Relaxed surfaces of SrCaTiO4 (P4/nmm)

Miller indices refer to the conventional cell with roughly a = 3.8 Å, c = 12.3 Å. A slab's termination, or an adsorbate's site, needn't be the most stable one. Unless it was free, the lattice is the bulk crystal's, which may come from another functional.

A (001) slab (2 Ca, 8 O, 2 Sr and 2 Ti atoms), relaxed in r2SCAN+rVV10:
14
Lattice="3.8433 0 0 0 3.8433 0 0 0 25.2821" pbc="T T F"
O 0.961 0.961 7.713
Sr 2.882 2.882 7.866
Ti 0.961 0.961 9.682
O 2.882 0.961 9.696
O 0.961 2.882 9.696
Ca 2.882 2.882 11.412
O 0.961 0.961 11.647
O 2.882 2.882 13.635
Ca 0.961 0.961 13.87
O 2.882 0.961 15.586
O 0.961 2.882 15.586
Ti 2.882 2.882 15.6
Sr 0.961 0.961 17.416
O 2.882 2.882 17.569

A (110) slab (8 Ca, 32 O, 8 Sr and 8 Ti atoms), relaxed in r2SCAN+rVV10 with the first 24 atoms held:
56
Lattice="5.4352 0 0 0 12.2013 0 0 0 26.2705" pbc="T T F"
O 2.718 1.16 11.776
Sr 0 1.306 11.776
Ti 2.718 3.172 11.776
Ca 0 4.857 11.776
O 2.718 5.114 11.776
O 0 7.087 11.776
Ca 2.718 7.344 11.776
Ti 0 9.029 11.776
Sr 2.718 10.895 11.776
O 0 11.042 11.776
O 1.359 3.173 13.135
O 4.076 3.173 13.135
O 1.359 9.028 13.135
O 4.076 9.028 13.135
O 0 1.16 14.494
Sr 2.718 1.306 14.494
Ti 0 3.172 14.494
Ca 2.718 4.857 14.494
O 0 5.114 14.494
O 2.718 7.087 14.494
Ca 0 7.344 14.494
Ti 2.718 9.029 14.494
Sr 0 10.895 14.494
O 2.718 11.042 14.494
O 1.72 3.257 8.027
O 4.438 8.945 8.027
O 5.349 1.261 9.017
Ti 0.246 3.184 9.022
Ti 2.964 9.017 9.022
O 2.632 10.941 9.017
Sr 2.768 1.262 9.069
O 5.168 5.034 9.088
O 2.451 7.167 9.088
Sr 0.05 10.939 9.069
Ca 2.832 4.93 9.206
Ca 0.114 7.271 9.206
O 3.874 3.12 10.289
O 1.156 9.081 10.289
O 1.171 3.201 10.586
O 3.888 9 10.586
O 3.888 3.201 15.685
O 1.171 9 15.685
O 1.156 3.12 15.981
O 3.874 9.081 15.981
Ca 0.114 4.93 17.064
Ca 2.832 7.271 17.064
Sr 0.05 1.262 17.202
Ti 2.964 3.184 17.248
O 2.451 5.034 17.183
O 5.168 7.167 17.183
Ti 0.246 9.017 17.248
Sr 2.768 10.939 17.202
O 2.632 1.261 17.253
O 5.349 10.941 17.253
O 4.438 3.257 18.243
O 1.72 8.945 18.243

A (210) slab (12 Ca, 48 O, 12 Sr and 12 Ti atoms), relaxed in r2SCAN+rVV10:
84
Lattice="8.5939 0 0 0 12.2013 0 0 0 26.572" pbc="T T F"
O 1.793 9.019 7.791
O 0.866 1.494 8.234
O 1.05 4.864 8.252
Sr 0.576 10.917 8.532
Ti 0.409 3.209 8.689
Ca 0.727 7.248 8.677
O 4.721 9.074 8.652
Ti 3.011 9.105 9.14
O 7.509 8.811 9.215
Sr 2.998 1.244 9.548
O 7.365 3.286 9.481
O 2.877 11.093 9.504
O 2.889 7.15 9.643
Ca 2.928 4.968 9.746
O 5.245 5.022 9.894
Ca 5.388 7.381 9.99
Sr 5.519 10.86 10.127
O 5.505 1.301 10.195
O 1.303 3.161 10.27
Ti 5.641 3.253 10.358
O 1.308 9.101 10.414
Ti 8.139 9.007 10.883
O 8.032 11.077 10.927
O 3.811 3.142 10.999
O 3.849 9.12 11.145
Sr 8.088 1.314 11.19
O 8.302 7.034 11.207
Ca 8.294 4.833 11.429
O 2.137 1.117 11.943
Ca 2.127 7.394 11.919
O 6.415 8.965 11.876
Sr 2.128 10.861 11.948
O 6.352 3.349 12.012
O 2.122 5.074 12.023
Ti 2.192 3.094 12.086
Ti 4.714 9.017 12.697
O 0.43 3.091 12.84
Sr 4.767 1.317 12.93
O 4.598 7.079 12.874
O 0.33 9.129 12.904
O 4.808 11.034 12.948
Ca 4.633 4.848 13.087
Ca 7.398 7.353 13.485
O 7.223 1.167 13.624
Sr 7.265 10.884 13.642
O 3.108 3.072 13.668
O 7.433 5.122 13.698
O 3.007 9.11 13.732
Ti 7.317 3.184 13.875
O 1.316 7.127 14.549
Ti 1.245 9.107 14.486
Sr 1.31 1.34 14.624
O 5.68 8.852 14.56
O 1.3 11.084 14.63
O 5.617 3.237 14.696
Ca 1.31 4.807 14.653
Ca 3.738 7.368 15.143
O 8.183 3.081 15.427
O 3.729 5.168 15.365
Sr 3.944 10.887 15.382
O 3.999 1.124 15.645
O 8.22 9.06 15.573
Ti 3.893 3.194 15.689
O 2.129 3.1 16.158
Ti 6.391 8.948 16.214
O 2.134 9.041 16.302
Sr 6.512 1.342 16.445
O 6.526 10.9 16.377
Ca 6.643 4.82 16.582
O 6.786 7.18 16.678
Ca 0.509 7.234 16.826
O 0.549 5.052 16.929
Sr 0.44 10.958 17.024
O 0.56 1.108 17.068
O 4.667 8.916 17.091
Ti 0.426 3.096 17.432
O 4.522 3.39 17.357
O 7.311 3.127 17.92
Ca 2.71 4.953 17.895
Ti 3.029 8.993 17.883
Sr 2.862 1.284 18.04
O 2.387 7.337 18.32
O 2.572 10.707 18.338
O 1.645 3.182 18.781
